Relaxed surfaces of Ta19O20 (I41/amd)

Miller indices refer to the conventional cell with roughly a = 4.2 Å, c = 109.8 Å. A slab's termination, or an adsorbate's site, needn't be the most stable one. Unless it was free, the lattice is the bulk crystal's, which may come from another functional.

A (116) slab (160 O and 152 Ta atoms), relaxed in r2SCAN:
312
Lattice="5.9331 0 0 0 55.6356 0 0 0 26.6133" pbc="T T F"
O 5.922 1.32 7.231
O 1.495 29.138 7.231
Ta 1.467 19.305 7.709
Ta 0.016 47.123 7.709
O 5.898 10.718 7.785
O 1.519 38.536 7.785
Ta 1.493 2.544 7.94
Ta 4.416 2.544 7.939
Ta 3 30.362 7.939
Ta 5.923 30.362 7.94
O 4.456 21.534 8.009
O 2.96 49.351 8.009
O 1.451 4.51 8.14
O 4.456 4.51 8.141
O 0.033 32.327 8.14
O 2.961 32.327 8.141
O 2.982 15.18 8.225
O 4.434 42.998 8.225
Ta 1.495 23.709 8.376
Ta 5.921 51.526 8.376
Ta 2.822 13.256 8.529
O 5.813 15.169 8.459
Ta 4.594 41.073 8.529
O 1.603 42.987 8.459
Ta 1.434 6.503 8.605
Ta 4.473 6.506 8.605
Ta 0.049 34.32 8.605
Ta 2.943 34.324 8.605
Ta 5.894 17.025 8.703
Ta 3.008 17.111 8.744
O 4.462 25.765 8.704
Ta 1.523 44.843 8.703
Ta 4.408 44.929 8.744
O 2.954 53.583 8.704
O 1.464 8.501 8.823
O 4.434 8.506 8.836
O 0.019 36.319 8.823
O 2.982 36.324 8.836
Ta 5.921 0.204 8.949
Ta 1.495 28.022 8.949
O 2.951 19.247 9.035
O 4.465 47.065 9.035
Ta 1.375 10.523 9.076
Ta 4.481 10.537 9.086
O 0.033 19.249 9.058
Ta 0.108 38.341 9.076
Ta 2.936 38.355 9.086
O 1.45 47.067 9.058
Ta 0.027 21.338 9.209
Ta 2.954 21.332 9.214
Ta 4.462 49.149 9.214
Ta 1.456 49.156 9.209
O 2.955 2.327 9.331
O 4.461 30.145 9.331
O 4.45 12.679 9.434
O 2.967 40.497 9.434
O 1.386 12.658 9.529
O 0.098 40.476 9.529
Ta 5.92 4.185 9.641
O 3.007 23.417 9.641
O 5.916 23.419 9.644
Ta 1.496 32.002 9.641
O 1.501 51.237 9.644
O 4.409 51.235 9.641
Ta 4.417 14.924 9.937
Ta 0.007 25.533 9.945
Ta 2.985 25.533 9.946
Ta 2.999 42.742 9.937
Ta 1.476 53.351 9.945
Ta 4.431 53.35 9.946
O 2.954 6.17 9.996
O 4.462 33.988 9.996
O 1.482 17.017 10.207
O 0.001 44.835 10.207
Ta 5.923 8.267 10.286
Ta 1.493 36.085 10.286
O 0.027 27.58 10.395
O 2.962 27.579 10.396
O 1.456 55.398 10.395
O 4.454 55.397 10.396
Ta 4.458 18.997 10.458
Ta 2.959 46.815 10.458
O 2.934 10.293 10.566
O 4.482 38.111 10.566
Ta 1.419 1.87 10.662
Ta 4.491 1.868 10.662
Ta 0.064 29.688 10.662
Ta 2.926 29.686 10.662
O 1.49 21.124 10.776
O 5.926 48.942 10.776
Ta 5.873 12.283 10.957
Ta 1.544 40.101 10.957
O 1.453 3.927 11.15
O 4.456 3.921 11.148
Ta 4.46 23.236 11.124
O 0.031 31.745 11.15
O 2.96 31.739 11.148
Ta 2.956 51.054 11.124
O 0.005 14.553 11.324
O 1.479 42.371 11.324
Ta 1.474 6.004 11.433
Ta 4.43 5.997 11.436
O 2.952 14.668 11.405
Ta 0.01 33.822 11.433
Ta 2.986 33.815 11.436
O 4.464 42.486 11.405
O 1.495 25.303 11.499
O 5.921 53.121 11.499
Ta 2.983 16.696 11.617
Ta 5.918 16.677 11.621
Ta 1.498 44.495 11.621
Ta 4.434 44.514 11.617
O 1.466 8.078 11.8
O 4.442 8.055 11.793
Ta 4.462 27.37 11.833
O 0.017 35.896 11.8
O 2.974 35.873 11.793
Ta 2.955 55.188 11.833
O 0.012 18.793 11.911
O 2.971 18.814 11.927
O 1.471 46.611 11.911
O 4.445 46.632 11.927
Ta 1.469 10.195 12.02
Ta 4.414 10.164 12.024
Ta 0.014 38.013 12.02
Ta 3.003 37.982 12.024
O 5.921 1.623 12.208
Ta 0.004 20.876 12.203
Ta 2.984 20.882 12.196
O 1.495 29.44 12.208
Ta 1.479 48.694 12.203
Ta 4.432 48.699 12.196
O 4.419 12.181 12.366
O 1.449 12.292 12.395
O 2.997 39.999 12.366
O 0.034 40.11 12.395
Ta 2.957 3.679 12.603
O 0.026 22.956 12.553
O 2.965 22.959 12.558
Ta 4.46 31.497 12.603
O 1.457 50.774 12.553
O 4.452 50.777 12.558
Ta 1.485 14.541 12.806
Ta 5.931 42.358 12.806
O 5.922 5.733 12.917
Ta 0 25.039 12.909
Ta 2.993 25.04 12.909
O 1.494 33.551 12.917
Ta 1.483 52.857 12.909
Ta 4.424 52.858 12.909
O 4.458 16.571 13.117
O 2.959 44.389 13.117
Ta 2.959 7.774 13.236
Ta 4.457 35.592 13.236
O 0.012 27.105 13.306
O 2.979 27.107 13.307
O 1.471 54.923 13.306
O 4.438 54.924 13.307
Ta 1.491 18.62 13.377
Ta 5.926 46.438 13.377
O 5.925 9.823 13.496
O 1.491 37.641 13.496
Ta 1.457 1.354 13.705
Ta 4.45 1.355 13.704
O 4.461 20.661 13.697
Ta 0.026 29.172 13.705
Ta 2.967 29.173 13.704
O 2.955 48.479 13.697
Ta 2.965 11.854 13.807
Ta 4.452 39.671 13.807
Ta 1.493 22.715 14.011
Ta 5.923 50.533 14.011
O 1.485 3.435 14.056
O 4.424 3.438 14.06
O 2.993 31.256 14.06
O 5.931 31.253 14.056
O 3 14.102 14.219
O 0.031 14.213 14.247
O 4.416 41.92 14.219
O 1.452 42.03 14.247
Ta 1.466 5.513 14.417
Ta 4.446 5.518 14.41
O 4.462 24.772 14.405
Ta 0.018 33.33 14.417
Ta 2.971 33.336 14.41
O 2.955 52.589 14.405
Ta 0.036 16.23 14.59
Ta 2.981 16.199 14.593
Ta 1.447 44.048 14.59
Ta 4.436 44.017 14.593
O 1.478 7.58 14.687
O 4.438 7.601 14.702
O 0.005 35.398 14.687
O 2.979 35.419 14.702
O 0.008 18.339 14.82
O 2.984 18.316 14.813
Ta 1.495 26.842 14.78
O 4.433 46.134 14.813
O 1.476 46.157 14.82
Ta 5.921 54.659 14.78
Ta 1.467 9.698 14.996
Ta 4.465 9.717 14.992
Ta 0.016 37.516 14.996
Ta 2.952 37.535 14.992
O 2.954 1.091 15.114
O 4.462 28.909 15.114
O 1.498 11.726 15.208
Ta 0.02 20.397 15.177
Ta 2.976 20.39 15.18
O 5.919 39.544 15.208
Ta 1.464 48.215 15.177
Ta 4.44 48.208 15.18
O 4.445 11.841 15.289
O 2.971 39.659 15.289
Ta 5.923 3.158 15.489
O 2.997 22.467 15.463
O 5.927 22.473 15.466
Ta 1.494 30.976 15.489
O 1.49 50.291 15.466
O 4.419 50.285 15.463
Ta 4.51 14.111 15.656
Ta 2.906 41.929 15.656
O 2.96 5.27 15.838
O 4.457 33.088 15.838
O 1.516 16.101 16.047
Ta 3.031 24.524 15.952
Ta 5.892 24.526 15.951
O 5.901 43.919 16.047
Ta 1.524 52.344 15.951
Ta 4.385 52.342 15.952
Ta 5.925 7.397 16.155
O 2.994 26.632 16.218
O 5.929 26.632 16.218
Ta 1.491 35.215 16.155
O 4.423 54.45 16.218
O 1.488 54.45 16.218
Ta 4.46 18.127 16.328
Ta 2.957 45.945 16.328
O 2.968 9.377 16.406
O 4.448 37.195 16.406
O 1.495 20.224 16.618
O 5.921 48.042 16.618
Ta 1.465 0.862 16.667
Ta 4.443 0.861 16.668
Ta 0.033 11.47 16.677
Ta 0.019 28.679 16.667
Ta 2.974 28.679 16.668
Ta 1.45 39.288 16.677
O 1.443 2.977 16.972
O 4.467 2.975 16.97
Ta 4.463 22.209 16.972
O 0.041 30.795 16.972
O 2.949 30.793 16.97
Ta 2.954 50.027 16.972
O 3.064 13.736 17.084
O 4.352 41.554 17.084
O 0 13.715 17.179
O 1.483 41.532 17.179
O 1.495 24.067 17.282
O 5.922 51.885 17.282
Ta 1.496 5.062 17.4
Ta 4.423 5.056 17.404
Ta 2.994 32.874 17.404
Ta 5.921 32.88 17.4
Ta 3.075 15.871 17.537
Ta 5.902 15.857 17.527
Ta 1.514 43.675 17.527
Ta 4.342 43.689 17.537
O 1.498 7.147 17.578
O 4.417 7.145 17.555
O 2.999 34.963 17.555
O 5.918 34.965 17.578
Ta 4.462 26.19 17.664
Ta 2.955 54.008 17.664
O 0.016 17.888 17.777
O 2.986 17.893 17.79
O 1.468 45.706 17.777
O 4.43 45.711 17.79
O 5.921 0.629 17.91
Ta 1.442 9.283 17.87
Ta 4.489 9.369 17.91
O 1.496 28.447 17.91
Ta 0.042 37.101 17.87
Ta 2.927 37.187 17.91
Ta 3.016 19.892 18.009
Ta 5.91 19.888 18.008
Ta 1.507 47.706 18.008
Ta 4.401 47.709 18.009
Ta 1.627 13.139 18.084
Ta 5.789 40.956 18.084
Ta 2.955 2.686 18.237
O 4.57 11.225 18.154
Ta 4.462 30.503 18.237
O 2.846 39.043 18.154
O 1.468 11.214 18.388
O 0.016 39.032 18.388
O 2.999 21.885 18.473
O 5.927 21.885 18.472
O 1.489 49.702 18.472
O 4.417 49.702 18.473
O 5.927 4.861 18.605
O 1.49 32.678 18.605
Ta 0.033 23.85 18.675
Ta 2.956 23.85 18.674
Ta 1.45 51.668 18.675
Ta 4.46 51.668 18.674
O 4.485 15.676 18.828
O 2.931 43.494 18.828
Ta 2.983 7.089 18.904
Ta 4.434 34.907 18.904
O 4.461 25.074 19.382
O 2.955 52.892 19.382
